Relaxed structures from a DFT study of Zn on Co's site at the basal ⟨a⟩ edge dislocation in Co (P63/mmc)

They can include metastable forms and reference structures, such as a clean host or a free molecule. Learned potentials proposed many of the starting structures, and made any amorphous part.

The defect in the dipole's cell (Co743Zn, net moment 1232.6 μB), relaxed in RPBE with the first 504 atoms held:
744
Lattice="39.1538 0 0 0.0682 24.4975 2.1788 0 0 8.7151" pbc="T T T"
Co 9.427 5.296 0.511
Co 12.111 5.293 0.528
Co 4.012 5.225 0.642
Co 6.728 5.303 0.561
Co 14.832 5.261 0.603
Co 38.115 0.956 0.746
Co 1.569 1.085 0.725
Co 4.181 1.202 0.7
Co 14.694 1.227 0.691
Co 6.795 1.272 0.68
Co 9.428 1.291 0.673
Co 12.07 1.279 0.676
Co 25.227 4.828 0.71
Co 27.77 4.785 0.712
Co 30.311 4.782 0.713
Co 32.853 4.818 0.712
Co 22.678 4.904 0.705
Co 35.397 4.888 0.71
Co 20.113 5.01 0.694
Co 37.952 4.985 0.704
Co 1.378 5.101 0.686
Co 17.511 5.135 0.667
Co 35.516 0.841 0.763
Co 5.88 9.446 0.857
Co 10.704 9.447 0.927
Co 8.297 9.457 0.914
Co 13.114 9.45 0.887
Co 8.098 3.301 1.234
Co 10.758 3.294 1.22
Co 2.815 3.167 1.345
Co 16.056 3.208 1.316
Co 5.452 3.277 1.287
Co 13.414 3.287 1.257
Co 31.605 2.765 1.446
Co 34.178 2.823 1.438
Co 36.756 2.914 1.421
Co 0.197 3.033 1.391
Co 18.688 3.068 1.37
Co 26.546 6.84 1.409
Co 29.05 6.818 1.407
Co 31.555 6.834 1.409
Co 24.046 6.899 1.417
Co 34.058 6.886 1.416
Co 21.556 6.989 1.432
Co 36.555 6.968 1.428
Co 39.034 7.077 1.449
Co 31.516 10.929 1.363
Co 33.972 10.98 1.388
Co 36.426 11.074 1.426
Co 36.335 15.195 1.408
Co 19.091 7.109 1.463
Co 2.326 7.209 1.496
Co 16.668 7.256 1.538
Co 38.873 11.199 1.466
Co 2.159 11.333 1.507
Co 16.831 11.371 1.524
Co 38.774 15.333 1.453
Co 2.073 15.455 1.482
Co 4.541 15.55 1.504
Co 7.018 15.61 1.521
Co 9.498 15.634 1.53
Co 11.977 15.621 1.527
Co 14.454 15.571 1.511
Co 4.726 7.351 1.606
Co 4.603 11.448 1.552
Co 7.053 11.51 1.598
Co 9.497 11.519 1.625
Co 11.937 11.513 1.614
Co 14.385 11.471 1.573
Co 7.105 7.394 1.748
Co 14.284 7.38 1.679
Co 9.499 7.357 1.81
Co 11.901 7.366 1.789
Co 8.084 5.301 2.708
Co 10.768 5.293 2.689
Co 13.466 5.29 2.739
Co 2.685 5.163 2.847
Co 16.184 5.202 2.819
Co 5.364 5.279 2.782
Co 24.104 8.946 2.848
Co 26.58 8.887 2.831
Co 29.059 8.865 2.824
Co 31.539 8.88 2.83
Co 34.017 8.931 2.846
Co 33.962 13.03 2.791
Co 36.408 13.135 2.837
Co 36.248 17.255 2.838
Co 36.815 0.895 2.934
Co 0.264 1.021 2.915
Co 2.875 1.147 2.892
Co 5.487 1.244 2.867
Co 16.001 1.18 2.883
Co 8.109 1.286 2.854
Co 10.75 1.288 2.852
Co 13.384 1.26 2.861
Co 26.499 4.802 2.89
Co 29.041 4.779 2.891
Co 31.582 4.795 2.891
Co 34.124 4.849 2.89
Co 23.953 4.862 2.887
Co 36.673 4.933 2.886
Co 0.084 5.042 2.875
Co 21.398 4.954 2.88
Co 18.818 5.07 2.862
Co 21.639 9.041 2.872
Co 36.488 9.019 2.867
Co 38.945 9.135 2.894
Co 19.189 9.169 2.905
Co 2.234 9.27 2.934
Co 38.848 13.268 2.879
Co 2.138 13.397 2.919
Co 38.682 17.392 2.898
Co 2 17.507 2.923
Co 4.494 17.596 2.936
Co 14.507 17.618 2.94
Co 6.996 17.656 2.944
Co 9.501 17.681 2.947
Co 12.005 17.668 2.946
Co 1.774 21.559 2.94
Co 4.356 21.657 2.92
Co 6.929 21.723 2.91
Co 12.077 21.736 2.91
Co 14.652 21.68 2.919
Co 9.502 21.751 2.907
Co 34.22 0.796 2.95
Co 16.754 9.315 2.956
Co 4.665 9.403 2.997
Co 14.325 9.43 3.032
Co 4.591 13.5 2.958
Co 14.402 13.522 2.971
Co 7.047 13.562 2.987
Co 9.499 13.581 2.998
Co 11.949 13.57 2.994
Co 35.703 21.3 3.024
Co 38.328 21.434 2.974
Co 9.501 9.449 3.107
Co 7.091 9.462 3.068
Co 11.908 9.45 3.091
Co 6.774 3.299 3.437
Co 9.428 3.297 3.399
Co 12.088 3.293 3.412
Co 1.503 3.099 3.549
Co 17.375 3.14 3.523
Co 4.133 3.23 3.496
Co 14.736 3.26 3.465
Co 32.892 2.789 3.622
Co 35.466 2.864 3.609
Co 38.051 2.971 3.586
Co 27.798 6.824 3.586
Co 30.302 6.821 3.586
Co 22.799 6.94 3.602
Co 25.295 6.865 3.591
Co 32.807 6.855 3.591
Co 35.308 6.923 3.6
Co 20.319 7.046 3.622
Co 37.798 7.02 3.615
Co 1.109 7.141 3.646
Co 32.744 10.949 3.552
Co 35.2 11.022 3.585
Co 37.65 11.134 3.625
Co 35.12 15.127 3.555
Co 37.553 15.265 3.612
Co 0.845 15.397 3.647
Co 3.142 19.59 3.646
Co 5.689 19.667 3.643
Co 8.231 19.712 3.642
Co 10.772 19.718 3.642
Co 13.314 19.685 3.644
Co 36.955 23.383 3.635
Co 0.411 23.512 3.613
Co 3.012 23.633 3.595
Co 5.606 23.722 3.579
Co 13.402 23.739 3.573
Co 15.998 23.662 3.589
Co 8.2 23.768 3.565
Co 10.802 23.773 3.561
Co 17.873 7.18 3.671
Co 3.531 7.281 3.721
Co 0.939 11.266 3.665
Co 18.051 11.304 3.68
Co 3.38 11.396 3.708
Co 15.61 11.429 3.727
Co 3.305 15.506 3.672
Co 15.69 15.533 3.68
Co 5.779 15.585 3.692
Co 8.258 15.627 3.706
Co 10.738 15.632 3.709
Co 13.216 15.601 3.699
Co 37.147 19.369 3.677
Co 0.583 19.487 3.654
Co 34.343 23.275 3.661
Co 15.473 7.331 3.782
Co 5.828 11.487 3.755
Co 8.277 11.519 3.794
Co 10.717 11.517 3.803
Co 13.16 11.499 3.775
Co 5.916 7.396 3.861
Co 13.095 7.382 3.925
Co 8.299 7.373 3.97
Co 10.701 7.354 3.988
Co 6.728 5.302 4.919
Co 9.427 5.296 4.868
Co 12.111 5.294 4.886
Co 14.694 1.227 5.049
Co 6.795 1.272 5.037
Co 9.428 1.291 5.031
Co 12.07 1.279 5.034
Co 1.378 5.101 5.043
Co 17.511 5.135 5.024
Co 4.011 5.226 4.999
Co 14.831 5.261 4.96
Co 25.342 8.911 5.017
Co 27.82 8.871 5.004
Co 30.299 8.868 5.004
Co 32.779 8.901 5.016
Co 22.87 8.989 5.038
Co 35.254 8.971 5.035
Co 35.186 13.076 4.993
Co 37.628 13.2 5.037
Co 35.048 17.182 4.961
Co 35.516 0.841 5.121
Co 38.115 0.956 5.104
Co 1.569 1.085 5.083
Co 4.181 1.202 5.058
Co 25.227 4.828 5.067
Co 27.77 4.785 5.07
Co 30.311 4.782 5.07
Co 32.853 4.818 5.07
Co 22.678 4.904 5.063
Co 35.397 4.888 5.068
Co 20.113 5.01 5.052
Co 37.952 4.985 5.061
Co 20.412 9.102 5.065
Co 37.719 9.074 5.058
Co 1.014 9.201 5.09
Co 17.97 9.241 5.106
Co 3.45 9.34 5.14
Co 0.915 13.334 5.078
Co 3.363 13.453 5.117
Co 15.628 13.481 5.131
Co 37.459 17.326 5.054
Co 0.76 17.452 5.092
Co 3.245 17.555 5.109
Co 5.744 17.63 5.119
Co 13.257 17.647 5.123
Co 8.248 17.673 5.125
Co 10.753 17.679 5.126
Co 0.477 21.499 5.134
Co 3.067 21.612 5.108
Co 5.642 21.695 5.093
Co 8.215 21.742 5.087
Co 10.789 21.749 5.087
Co 13.364 21.713 5.092
Co 5.88 9.446 5.214
Co 15.539 9.382 5.171
Co 13.114 9.45 5.245
Co 5.819 13.536 5.153
Co 8.274 13.576 5.174
Co 10.724 13.579 5.176
Co 13.175 13.552 5.164
Co 37.018 21.367 5.176
Co 10.704 9.447 5.285
Co 8.297 9.457 5.272
Co 5.452 3.278 5.645
Co 8.099 3.301 5.591
Co 10.759 3.294 5.577
Co 13.414 3.287 5.615
Co 0.197 3.033 5.748
Co 18.688 3.068 5.727
Co 2.815 3.167 5.703
Co 16.056 3.208 5.674
Co 31.516 10.929 5.72
Co 33.972 10.98 5.746
Co 6.902 23.75 5.75
Co 9.5 23.775 5.739
Co 12.103 23.761 5.744
Co 31.605 2.765 5.803
Co 34.178 2.823 5.795
Co 36.756 2.914 5.778
Co 26.546 6.84 5.767
Co 29.05 6.818 5.765
Co 31.555 6.834 5.767
Co 24.046 6.899 5.774
Co 34.058 6.886 5.774
Co 21.556 6.989 5.789
Co 36.555 6.968 5.786
Co 19.091 7.109 5.82
Co 39.034 7.077 5.806
Co 36.426 11.074 5.784
Co 38.873 11.199 5.823
Co 36.335 15.195 5.766
Co 38.774 15.333 5.81
Co 2.073 15.455 5.839
Co 38.447 19.429 5.842
Co 1.865 19.542 5.828
Co 4.416 19.633 5.823
Co 6.96 19.694 5.821
Co 9.501 19.72 5.82
Co 12.043 19.706 5.822
Co 14.587 19.655 5.824
Co 35.649 23.324 5.827
Co 38.261 23.447 5.803
Co 1.712 23.575 5.783
Co 4.309 23.683 5.766
Co 14.7 23.706 5.76
Co 2.326 7.209 5.854
Co 16.668 7.256 5.895
Co 2.159 11.333 5.865
Co 4.603 11.448 5.91
Co 16.831 11.371 5.882
Co 14.385 11.471 5.93
Co 4.541 15.55 5.861
Co 7.018 15.61 5.879
Co 9.498 15.634 5.888
Co 11.977 15.621 5.884
Co 14.454 15.571 5.869
Co 35.831 19.305 5.878
Co 4.726 7.352 5.964
Co 14.284 7.38 6.036
Co 7.053 11.51 5.956
Co 9.497 11.519 5.982
Co 11.937 11.513 5.972
Co 7.105 7.393 6.106
Co 11.901 7.366 6.147
Co 9.498 7.357 6.167
Co 10.768 5.293 7.047
Co 5.364 5.28 7.14
Co 8.084 5.301 7.065
Co 13.467 5.29 7.097
Co 33.962 13.03 7.148
Co 2.875 1.147 7.249
Co 5.487 1.244 7.225
Co 16.001 1.18 7.24
Co 8.109 1.286 7.211
Co 10.75 1.288 7.21
Co 13.385 1.26 7.218
Co 26.499 4.802 7.247
Co 29.041 4.779 7.249
Co 31.582 4.795 7.249
Co 34.124 4.849 7.248
Co 23.953 4.862 7.244
Co 36.673 4.933 7.244
Co 0.084 5.042 7.233
Co 21.398 4.954 7.237
Co 18.818 5.07 7.22
Co 2.685 5.163 7.205
Co 16.184 5.202 7.176
Co 24.104 8.946 7.205
Co 26.58 8.887 7.188
Co 29.059 8.865 7.181
Co 31.539 8.88 7.188
Co 34.017 8.931 7.204
Co 21.639 9.041 7.229
Co 36.488 9.019 7.225
Co 36.408 13.135 7.194
Co 38.848 13.268 7.237
Co 36.248 17.255 7.195
Co 34.22 0.796 7.308
Co 36.815 0.895 7.292
Co 0.264 1.021 7.273
Co 38.945 9.135 7.252
Co 19.189 9.169 7.262
Co 2.234 9.27 7.291
Co 16.754 9.314 7.314
Co 2.138 13.397 7.276
Co 4.591 13.5 7.315
Co 14.402 13.522 7.328
Co 7.047 13.562 7.345
Co 38.682 17.392 7.256
Co 2 17.507 7.28
Co 4.494 17.596 7.293
Co 14.507 17.618 7.297
Co 6.996 17.656 7.302
Co 9.501 17.681 7.305
Co 12.005 17.668 7.304
Co 38.328 21.434 7.332
Co 1.774 21.558 7.298
Co 4.356 21.658 7.278
Co 6.929 21.723 7.268
Co 12.077 21.736 7.267
Co 14.652 21.68 7.276
Co 9.502 21.751 7.265
Co 4.665 9.403 7.354
Co 14.325 9.43 7.389
Co 7.091 9.461 7.426
Co 11.908 9.45 7.449
Co 9.499 13.581 7.356
Co 11.949 13.57 7.351
Co 35.703 21.3 7.382
Co 9.501 9.449 7.464
Co 6.773 3.299 7.794
Co 9.428 3.296 7.756
Co 12.088 3.293 7.769
Co 14.736 3.26 7.823
Co 38.051 2.971 7.944
Co 1.503 3.099 7.906
Co 17.375 3.14 7.881
Co 4.133 3.23 7.853
Co 27.798 6.824 7.944
Co 30.302 6.821 7.944
Co 25.295 6.865 7.948
Co 32.807 6.855 7.948
Co 32.744 10.949 7.909
Co 35.2 11.022 7.943
Co 35.12 15.127 7.912
Co 5.605 23.722 7.937
Co 13.402 23.739 7.93
Co 15.998 23.662 7.947
Co 8.2 23.768 7.922
Co 10.802 23.773 7.919
Co 32.892 2.789 7.979
Co 35.466 2.864 7.967
Co 22.799 6.94 7.959
Co 35.308 6.923 7.958
Co 20.319 7.046 7.98
Co 37.798 7.02 7.973
Co 1.109 7.141 8.003
Co 17.873 7.18 8.028
Co 37.65 11.134 7.982
Co 0.939 11.266 8.022
Co 18.051 11.304 8.037
Co 37.553 15.265 7.969
Co 0.845 15.397 8.005
Co 3.305 15.506 8.03
Co 15.69 15.532 8.037
Co 5.779 15.585 8.049
Co 37.147 19.368 8.035
Co 0.583 19.487 8.012
Co 3.142 19.59 8.003
Co 5.689 19.667 8
Co 8.231 19.712 7.999
Co 10.772 19.718 8
Co 13.314 19.685 8.001
Co 34.343 23.275 8.018
Co 36.955 23.383 7.993
Co 0.411 23.512 7.971
Co 3.012 23.633 7.953
Co 3.531 7.281 8.078
Co 15.473 7.33 8.139
Co 3.38 11.396 8.066
Co 15.61 11.429 8.085
Co 5.828 11.487 8.112
Co 13.16 11.5 8.132
Co 8.258 15.627 8.063
Co 10.738 15.632 8.067
Co 13.216 15.601 8.056
Co 5.916 7.397 8.218
Co 8.276 11.519 8.152
Co 10.717 11.517 8.16
Co 8.298 7.372 8.327
Co 10.701 7.354 8.346
Co 13.095 7.382 8.282
Co 35.186 13.076 9.35
Co 35.048 17.182 9.318
Co 25.342 8.911 9.374
Co 27.82 8.871 9.362
Co 30.299 8.868 9.361
Co 32.779 8.901 9.373
Co 22.87 8.989 9.395
Co 35.254 8.971 9.392
Co 20.412 9.102 9.423
Co 37.719 9.074 9.416
Co 1.014 9.201 9.448
Co 37.628 13.2 9.395
Co 0.915 13.334 9.435
Co 37.459 17.326 9.411
Co 0.76 17.452 9.449
Co 5.642 21.695 9.45
Co 8.215 21.742 9.444
Co 10.789 21.749 9.444
Co 13.364 21.713 9.449
Co 17.97 9.241 9.464
Co 3.45 9.34 9.498
Co 15.539 9.382 9.529
Co 3.363 13.453 9.475
Co 5.819 13.536 9.511
Co 15.628 13.481 9.489
Co 8.274 13.576 9.531
Co 10.724 13.579 9.534
Co 13.175 13.551 9.521
Co 3.245 17.555 9.466
Co 5.744 17.63 9.477
Co 13.257 17.647 9.48
Co 8.248 17.673 9.482
Co 10.753 17.679 9.484
Co 37.018 21.367 9.533
Co 0.477 21.499 9.492
Co 3.066 21.612 9.465
Co 1.712 23.575 10.14
Co 4.309 23.683 10.124
Co 6.902 23.75 10.108
Co 14.7 23.706 10.117
Co 9.5 23.776 10.097
Co 12.103 23.761 10.102
Co 35.831 19.305 10.236
Co 38.447 19.429 10.2
Co 1.865 19.542 10.185
Co 4.416 19.632 10.18
Co 6.96 19.694 10.178
Co 9.501 19.72 10.178
Co 12.043 19.706 10.179
Co 14.587 19.655 10.181
Co 35.649 23.324 10.184
Co 38.261 23.447 10.16
Co 19.924 0.987 0.742
Co 17.309 1.121 0.718
Co 27.726 0.736 0.793
Co 30.329 0.73 0.793
Co 25.127 0.777 0.78
Co 32.925 0.763 0.779
Co 22.531 0.866 0.762
Co 24.243 15.068 1.34
Co 29.032 2.75 1.448
Co 23.881 2.838 1.433
Co 26.457 2.773 1.444
Co 21.295 2.939 1.409
Co 26.615 10.935 1.364
Co 29.066 10.918 1.356
Co 24.161 10.994 1.391
Co 21.711 11.098 1.433
Co 21.814 15.22 1.41
Co 19.269 11.233 1.478
Co 19.376 15.363 1.458
Co 16.923 15.484 1.488
Co 29.081 17.141 2.547
Co 26.683 17.109 2.592
Co 31.478 17.113 2.585
Co 26.628 12.987 2.749
Co 29.07 12.979 2.729
Co 31.512 12.982 2.747
Co 24.285 17.1 2.716
Co 33.857 17.119 2.711
Co 24.179 13.04 2.794
Co 21.735 13.158 2.84
Co 21.9 17.28 2.84
Co 23.83 0.813 2.95
Co 21.228 0.922 2.93
Co 18.616 1.055 2.909
Co 19.297 13.3 2.886
Co 16.853 13.429 2.931
Co 19.469 17.421 2.899
Co 16.998 17.534 2.925
Co 17.232 21.589 2.936
Co 26.425 0.748 2.967
Co 29.028 0.727 2.974
Co 31.628 0.74 2.966
Co 22.46 21.318 3.024
Co 19.832 21.466 2.97
Co 27.769 21.21 3.131
Co 30.421 21.202 3.125
Co 33.068 21.208 3.08
Co 25.109 21.254 3.099
Co 27.87 15.049 3.432
Co 30.278 15.044 3.434
Co 27.841 10.922 3.537
Co 30.29 10.919 3.536
Co 32.691 15.041 3.482
Co 25.457 15.05 3.486
Co 25.169 2.8 3.618
Co 27.744 2.756 3.625
Co 30.32 2.753 3.626
Co 22.59 2.884 3.601
Co 19.995 3.001 3.57
Co 22.934 11.041 3.59
Co 25.389 10.959 3.554
Co 20.489 11.163 3.634
Co 23.028 15.147 3.558
Co 20.596 15.292 3.615
Co 15.859 19.616 3.647
Co 21.216 23.411 3.629
Co 18.6 23.546 3.606
Co 18.151 15.427 3.653
Co 34.495 19.244 3.731
Co 21.001 19.395 3.674
Co 18.416 19.518 3.653
Co 26.455 23.228 3.678
Co 29.095 23.215 3.683
Co 31.73 23.22 3.678
Co 23.831 23.289 3.66
Co 26.457 19.205 3.849
Co 31.778 19.195 3.811
Co 23.653 19.251 3.76
Co 29.106 19.202 3.854
Co 27.882 17.129 4.738
Co 30.283 17.133 4.735
Co 25.485 17.124 4.813
Co 32.669 17.098 4.818
Co 25.404 13.008 4.949
Co 27.85 12.982 4.913
Co 30.29 12.978 4.912
Co 32.736 12.998 4.946
Co 22.956 13.096 4.996
Co 20.516 13.228 5.041
Co 23.102 17.19 4.969
Co 30.33 0.728 5.149
Co 25.127 0.776 5.139
Co 32.925 0.763 5.137
Co 22.529 0.863 5.119
Co 19.923 0.988 5.098
Co 17.308 1.121 5.075
Co 18.076 13.367 5.087
Co 20.693 17.354 5.055
Co 18.238 17.481 5.093
Co 15.754 17.58 5.112
Co 18.528 21.531 5.129
Co 15.94 21.639 5.104
Co 27.727 0.732 5.151
Co 34.386 21.243 5.23
Co 23.78 21.266 5.241
Co 21.141 21.395 5.169
Co 26.429 21.215 5.299
Co 29.09 21.205 5.311
Co 31.747 21.198 5.285
Co 26.665 15.043 5.63
Co 29.074 15.05 5.607
Co 31.483 15.037 5.632
Co 26.615 10.936 5.721
Co 29.065 10.918 5.714
Co 24.161 10.995 5.748
Co 24.245 15.091 5.699
Co 33.905 15.071 5.696
Co 29.032 2.749 5.805
Co 23.881 2.837 5.789
Co 26.457 2.773 5.801
Co 21.295 2.938 5.766
Co 21.711 11.098 5.79
Co 19.269 11.233 5.835
Co 21.813 15.216 5.77
Co 19.376 15.362 5.814
Co 16.922 15.484 5.846
Co 19.705 19.459 5.838
Co 17.136 19.57 5.828
Co 22.52 23.35 5.821
Co 19.905 23.479 5.794
Co 17.297 23.608 5.776
Co 22.32 19.326 5.872
Co 27.773 23.218 5.859
Co 30.414 23.211 5.86
Co 33.039 23.241 5.85
Co 25.14 23.253 5.854
Co 25.03 19.226 5.953
Co 27.743 19.202 6.016
Co 30.429 19.2 6.018
Co 33.135 19.203 5.952
Co 26.679 17.114 6.935
Co 29.078 17.146 6.904
Co 31.478 17.114 6.943
Co 24.178 13.043 7.15
Co 26.63 12.988 7.106
Co 29.07 12.98 7.087
Co 31.512 12.982 7.105
Co 24.302 17.145 7.07
Co 33.857 17.119 7.069
Co 21.734 13.158 7.198
Co 19.296 13.299 7.243
Co 21.903 17.277 7.196
Co 29.029 0.727 7.331
Co 31.629 0.741 7.323
Co 23.828 0.814 7.306
Co 26.427 0.75 7.323
Co 21.227 0.923 7.288
Co 18.616 1.056 7.266
Co 16.853 13.429 7.288
Co 19.47 17.421 7.256
Co 16.998 17.534 7.283
Co 19.827 21.468 7.324
Co 17.231 21.589 7.294
Co 33.068 21.208 7.437
Co 22.444 21.33 7.372
Co 25.107 21.211 7.457
Co 27.775 21.21 7.479
Co 30.425 21.203 7.482
Co 30.279 15.044 7.791
Co 32.692 15.041 7.84
Co 25.458 15.051 7.837
Co 27.873 15.051 7.792
Co 19.995 3.001 7.928
Co 27.841 10.923 7.894
Co 30.29 10.919 7.894
Co 22.935 11.041 7.947
Co 25.388 10.959 7.911
Co 23.03 15.148 7.914
Co 25.169 2.8 7.975
Co 27.745 2.756 7.982
Co 30.32 2.753 7.984
Co 22.589 2.884 7.958
Co 20.489 11.163 7.992
Co 20.596 15.292 7.973
Co 18.151 15.427 8.01
Co 20.989 19.395 8.026
Co 18.415 19.517 8.011
Co 15.859 19.616 8.004
Co 26.457 23.225 8.034
Co 29.096 23.212 8.04
Co 31.73 23.221 8.036
Co 23.826 23.289 8.013
Co 21.209 23.413 7.987
Co 18.599 23.546 7.964
Co 26.445 19.202 8.146
Co 34.494 19.244 8.088
Co 23.605 19.265 8.052
Co 29.099 19.206 8.202
Co 31.777 19.196 8.169
Co 27.873 17.146 9.093
Co 30.278 17.132 9.091
Co 25.487 17.06 9.17
Co 32.667 17.1 9.176
Co 25.405 13.004 9.305
Co 27.852 12.979 9.269
Co 30.291 12.979 9.27
Co 32.737 12.998 9.304
Co 23.109 17.195 9.318
Co 22.953 13.091 9.351
Co 20.515 13.229 9.399
Co 18.076 13.368 9.445
Co 20.691 17.351 9.41
Co 18.239 17.482 9.451
Co 15.754 17.579 9.47
Co 21.133 21.398 9.527
Co 18.527 21.53 9.487
Co 15.94 21.639 9.462
Co 26.461 21.243 9.638
Co 31.746 21.198 9.643
Co 34.386 21.243 9.588
Co 23.752 21.303 9.577
Co 29.101 21.211 9.666
Co 26.667 15.038 9.99
Co 31.482 15.037 9.989
Co 29.074 15.051 9.962
Co 33.904 15.072 10.054
Co 17.297 23.608 10.134
Co 22.283 19.321 10.22
Co 19.705 19.458 10.199
Co 17.135 19.57 10.186
Co 27.777 23.217 10.219
Co 30.416 23.215 10.219
Co 33.039 23.241 10.208
Co 22.518 23.344 10.181
Co 25.14 23.259 10.202
Co 19.903 23.48 10.154
Zn 25.041 19.219 10.304
Co 33.138 19.204 10.309
Co 27.805 19.207 10.382
Co 30.429 19.199 10.375
